Relaxed point defects in CSc3Zr2N4 (R-3m)

Each is one defect in a periodic cell, named by the atoms that it adds and removes. Nearby atoms may have rearranged, and its site needn't be the most stable one. Unless it was free, the lattice is the bulk crystal's, which may come from another functional.

Cu in place of one Sc atom (C9CuN36Sc26Zr18), relaxed in r2SCAN:
90
Lattice="4.8414 8.3855 0 -9.6827 0 0 -1.6138 0.9317 13.1555" pbc="T T T"
C -9.683 0 0.01
C -4.841 2.795 0.001
Zr -4.841 0.928 1.341
Zr -6.457 3.728 1.343
Zr -3.224 3.728 1.341
Zr 0.001 3.728 1.338
Zr -1.612 6.521 1.337
Zr 1.613 6.521 1.338
Zr -8.09 0.919 1.382
Zr -1.592 0.919 1.382
Zr -4.84 6.547 1.382
N 0 1.95 2.61
N -3.153 7.411 2.609
N 3.152 7.411 2.61
N -6.466 1.858 2.705
N -3.217 1.857 2.705
N -4.842 4.671 2.705
N -1.612 4.66 2.691
N 1.611 4.66 2.691
N 0 7.452 2.691
Sc -8.086 2.765 4.008
Sc -4.841 2.795 4.016
Sc -1.596 2.765 4.007
Sc -6.438 5.621 4.008
Sc -3.245 5.621 4.008
Sc 0 5.59 3.993
Sc -1.649 8.386 4.008
Sc 1.649 8.385 4.007
Cu -4.842 8.386 4.502
N -4.841 0.931 5.278
N -8.002 0.971 5.336
N -1.682 0.971 5.337
N -6.456 3.728 5.278
N -3.227 3.727 5.278
N 0 3.718 5.276
N -4.842 6.444 5.336
N -1.622 6.527 5.275
N 1.622 6.527 5.276
Sc -9.683 1.848 6.55
Sc -6.442 7.462 6.55
Sc -3.241 7.461 6.549
Sc -6.459 1.861 6.566
Sc -3.223 1.861 6.566
Sc -8.065 4.656 6.565
Sc -4.841 4.663 6.566
Sc -1.619 4.656 6.564
Sc 0 7.459 6.564
N -8.068 2.805 7.883
N -4.842 2.795 7.892
N -1.614 2.805 7.881
N -6.463 5.585 7.883
N -3.219 5.585 7.88
N 0 5.59 7.859
N -4.841 8.385 7.871
N -1.605 8.381 7.88
N 1.605 8.381 7.881
Sc -8.071 0.933 9.133
Sc -4.839 0.932 9.131
Sc -1.615 0.932 9.139
Sc -6.456 3.727 9.132
Sc -3.227 3.724 9.131
Sc -0.001 3.72 9.127
Sc -4.844 6.523 9.133
Sc -1.617 6.524 9.122
Sc 1.619 6.526 9.127
N -9.683 1.862 10.449
N -6.454 7.455 10.449
N -3.228 7.454 10.447
N -6.457 1.861 10.455
N -3.224 1.861 10.454
N -8.071 4.66 10.457
N -4.84 4.661 10.455
N -1.611 4.659 10.455
N 0.001 7.451 10.455
Zr -8.071 2.795 11.812
Zr -4.84 2.794 11.813
Zr -1.614 2.794 11.811
Zr -6.456 5.593 11.812
Zr -3.231 5.588 11.792
Zr 0.003 5.589 11.789
Zr -4.843 8.386 11.809
Zr -1.614 8.39 11.792
Zr 1.614 8.386 11.811
C -8.068 0.936 13.148
C -4.842 0.935 13.147
C -9.679 3.725 13.148
C -3.231 3.726 13.147
C -8.066 6.52 13.148
C -4.844 6.519 13.148
C -1.614 6.522 13.123

Cu in place of one Zr atom (C9CuN36Sc27Zr17), relaxed in r2SCAN:
90
Lattice="4.8414 8.3855 0 -9.6827 0 0 -1.6138 0.9317 13.1555" pbc="T T T"
C -6.412 0.025 0.042
C -0.043 0.025 0.042
C -3.228 5.54 0.042
Zr -8.069 0.933 1.345
Zr -4.849 0.928 1.337
Zr -1.606 0.927 1.337
Zr -6.456 3.727 1.332
Zr -3.228 3.736 1.337
Zr 0.001 3.727 1.332
Zr -4.843 6.521 1.345
Zr -1.612 6.521 1.344
Zr 1.614 6.521 1.332
N -6.457 1.867 2.696
N -3.226 1.863 2.687
N 0 1.868 2.697
N -4.846 4.658 2.696
N -1.61 4.656 2.697
N 1.613 4.659 2.693
N -3.229 7.454 2.701
N 0.004 7.451 2.697
N 3.224 7.451 2.697
Sc -8.069 2.797 4.009
Sc -4.845 2.797 4.021
Sc -1.611 2.797 4.014
Sc -6.457 5.589 4.009
Sc -3.228 5.591 4.013
Sc 0.002 5.589 4.006
Sc -4.841 8.385 4.016
Sc -1.614 8.386 4.013
Sc 1.614 8.382 4.014
N -8.072 0.93 5.28
N -4.841 0.934 5.268
N -1.612 0.931 5.278
N -6.453 3.726 5.268
N -3.229 3.725 5.268
N -0.001 3.722 5.268
N -4.841 6.525 5.28
N -1.618 6.524 5.27
N 1.617 6.525 5.268
Sc -9.682 1.865 6.584
Sc -6.462 1.859 6.59
Sc -3.221 1.86 6.588
Sc -8.066 4.657 6.574
Sc -4.841 4.667 6.59
Sc -1.616 4.658 6.573
Sc -6.456 7.453 6.584
Sc -3.226 7.453 6.583
Sc -0.001 7.456 6.573
N 0 5.59 7.827
N -8.061 2.8 7.85
N -4.841 2.795 7.873
N -1.622 2.8 7.851
N -6.455 5.581 7.85
N -3.228 5.58 7.851
N -4.841 8.386 7.883
N -1.605 8.391 7.851
N 1.606 8.39 7.851
Sc -4.841 0.925 9.14
Sc -6.46 3.73 9.141
Sc -3.222 3.73 9.14
Sc 0 3.73 9.128
Sc -1.611 6.52 9.128
Sc 1.611 6.521 9.128
Sc -8.102 0.913 9.186
Sc -1.581 0.913 9.185
Sc -4.842 6.56 9.186
N -9.682 1.982 10.371
N -6.558 7.394 10.371
N -3.125 7.394 10.371
N -6.47 1.855 10.455
N -3.212 1.855 10.455
N -8.068 4.658 10.452
N -4.841 4.675 10.455
N -1.615 4.657 10.453
N 0.001 7.455 10.453
Zr -8.101 2.76 11.787
Zr -4.842 2.795 11.812
Zr -1.582 2.76 11.786
Zr -6.441 5.636 11.787
Zr -3.243 5.636 11.787
Zr 0 5.59 11.79
Zr -1.661 8.376 11.787
Zr 1.66 8.375 11.786
Cu -4.841 8.385 12.443
C -9.683 3.715 13.143
C -6.459 3.729 13.14
C -3.224 3.73 13.139
C -8.059 6.528 13.143
C -1.624 6.528 13.144
C 0 9.312 13.139

Cu in place of one C atom (C8CuN36Sc27Zr18), relaxed in r2SCAN:
90
Lattice="4.8414 8.3855 0 -9.6827 0 0 -1.6138 0.9317 13.1555" pbc="T T T"
Cu -9.68 0.002 0.001
C -6.459 0.002 0
C -3.218 0.002 0.002
C -8.069 2.792 0.001
C -1.607 2.791 0.002
C -6.449 5.597 0.001
C -3.228 5.598 0
C 0.003 5.592 0.007
Zr -4.839 0.927 1.335
Zr -6.458 3.731 1.334
Zr -3.219 3.732 1.335
Zr 0.003 3.722 1.347
Zr -1.616 6.526 1.349
Zr 1.622 6.527 1.347
Zr -7.966 0.99 1.454
Zr -1.711 0.991 1.456
Zr -4.838 6.408 1.455
N -6.448 1.868 2.73
N -3.23 1.868 2.73
N 0.001 1.886 2.742
N -4.839 4.654 2.73
N -1.607 4.663 2.71
N 1.612 4.663 2.708
N -3.207 7.445 2.742
N 0.002 7.45 2.71
N 3.211 7.446 2.742
Sc -8.074 2.81 4.034
Sc -4.839 2.796 4.019
Sc -1.603 2.812 4.034
Sc -6.468 5.592 4.034
Sc -3.209 5.592 4.035
Sc 0.003 5.592 4.011
Sc -4.837 8.386 4.016
Sc -1.603 8.373 4.035
Sc 1.607 8.372 4.034
N -8.067 0.934 5.292
N -4.838 0.931 5.295
N -1.611 0.934 5.295
N -6.456 3.731 5.293
N -3.222 3.729 5.295
N 0.003 3.733 5.293
N -4.84 6.523 5.292
N -1.607 6.521 5.295
N 1.613 6.521 5.293
Sc -9.682 1.86 6.579
Sc -6.453 1.866 6.573
Sc -3.222 1.864 6.574
Sc -8.066 4.66 6.579
Sc -4.839 4.66 6.573
Sc -1.61 4.661 6.584
Sc -6.449 7.46 6.579
Sc -3.227 7.457 6.583
Sc 0.003 7.454 6.584
N -8.062 2.799 7.864
N -4.843 2.799 7.863
N -1.61 2.797 7.866
N -6.453 5.588 7.865
N -3.228 5.591 7.863
N 0.007 5.59 7.865
N -4.838 8.387 7.862
N -1.612 8.39 7.862
N 1.617 8.386 7.866
Sc -8.057 0.948 9.124
Sc -4.846 0.948 9.122
Sc -1.612 0.934 9.141
Sc -6.452 3.728 9.147
Sc -3.241 3.728 9.123
Sc 0.018 3.728 9.124
Sc -4.847 6.508 9.124
Sc -1.611 6.524 9.138
Sc 1.625 6.51 9.123
N -9.661 1.875 10.415
N -6.452 1.87 10.448
N -3.243 1.875 10.416
N -8.061 4.658 10.45
N -4.843 4.657 10.448
N -1.611 4.666 10.428
N -6.451 7.434 10.416
N -3.219 7.452 10.428
N -0.002 7.452 10.428
Zr -1.612 2.913 11.703
Zr -4.738 8.329 11.702
Zr 1.516 8.33 11.703
Zr -8.071 2.794 11.81
Zr -4.834 2.794 11.809
Zr -6.452 5.598 11.81
Zr -3.23 5.589 11.823
Zr 0.008 5.589 11.823
Zr -1.611 8.394 11.823
C -6.452 3.728 13.15

Cu in place of one N atom (C9CuN35Sc27Zr18), relaxed in r2SCAN:
90
Lattice="4.8414 8.3855 0 -9.6827 0 0 -1.6138 0.9317 13.1555" pbc="T T T"
Zr -4.842 0.931 1.342
Zr -1.609 0.932 1.34
Zr -8.067 1.055 1.256
Zr -6.449 3.726 1.347
Zr -3.225 3.732 1.342
Zr -0.001 3.727 1.346
Zr -4.944 6.464 1.255
Zr -1.506 6.463 1.255
Zr 1.616 6.528 1.346
N -6.441 1.883 2.712
N -3.224 1.865 2.699
N -0.008 1.881 2.713
N -4.849 4.642 2.712
N -1.603 4.642 2.712
N 1.616 4.66 2.702
N 0.022 7.456 2.712
N 3.211 7.456 2.713
Cu -3.226 7.455 2.781
Sc -8.066 2.79 4.012
Sc -4.848 2.802 3.999
Sc -1.602 2.801 3.998
Sc -6.446 5.595 4.012
Sc -0.003 5.595 4.013
Sc 1.617 8.377 3.998
Sc -3.224 5.421 4.12
Sc -4.986 8.472 4.121
Sc -1.463 8.472 4.12
N -8.067 0.938 5.296
N -4.82 0.944 5.303
N -1.63 0.944 5.303
N -6.455 3.73 5.295
N -3.225 3.707 5.303
N 0.006 3.73 5.295
N -4.843 6.521 5.296
N -1.607 6.521 5.296
N 1.617 6.52 5.295
Sc -9.673 1.886 6.608
Sc -6.459 1.885 6.609
Sc -3.224 1.864 6.598
Sc -4.859 4.656 6.609
Sc -1.59 4.655 6.608
Sc 1.617 4.66 6.57
Sc -6.467 7.439 6.608
Sc 0.018 7.439 6.608
Sc -3.224 7.455 6.558
N -8.067 2.795 7.871
N -4.842 2.799 7.872
N -1.607 2.797 7.87
N -6.451 5.593 7.871
N -3.226 5.59 7.872
N 0.002 5.592 7.871
N -4.841 8.389 7.874
N -1.61 8.389 7.872
N 1.618 8.384 7.87
Sc -8.068 0.926 9.143
Sc -4.841 0.931 9.148
Sc -1.605 0.93 9.148
Sc -3.224 3.732 9.149
Sc -4.833 6.53 9.143
Sc -1.616 6.527 9.143
Sc -6.455 3.73 9.154
Sc 0.006 3.731 9.154
Sc 1.616 6.52 9.153
N -9.68 1.865 10.442
N -6.451 1.866 10.445
N -3.226 1.866 10.444
N -8.064 4.659 10.43
N -4.839 4.659 10.445
N -1.614 4.659 10.432
N -6.453 7.455 10.442
N -3.225 7.456 10.44
N 0.002 7.458 10.432
Zr -8.055 2.797 11.792
Zr -4.838 2.796 11.813
Zr -1.623 2.798 11.792
Zr -6.447 5.582 11.792
Zr -3.229 5.581 11.793
Zr 0.002 5.593 11.793
Zr -4.839 8.387 11.81
Zr -1.603 8.396 11.793
Zr 1.61 8.397 11.792
C -8.063 0.935 13.135
C -1.615 0.935 13.135
C 0.003 3.737 13.132
C -4.839 6.52 13.135
C -1.604 6.519 13.131
C 1.609 6.519 13.132
C -4.839 0.938 13.15
C -6.449 3.726 13.15
C -3.229 3.726 13.15
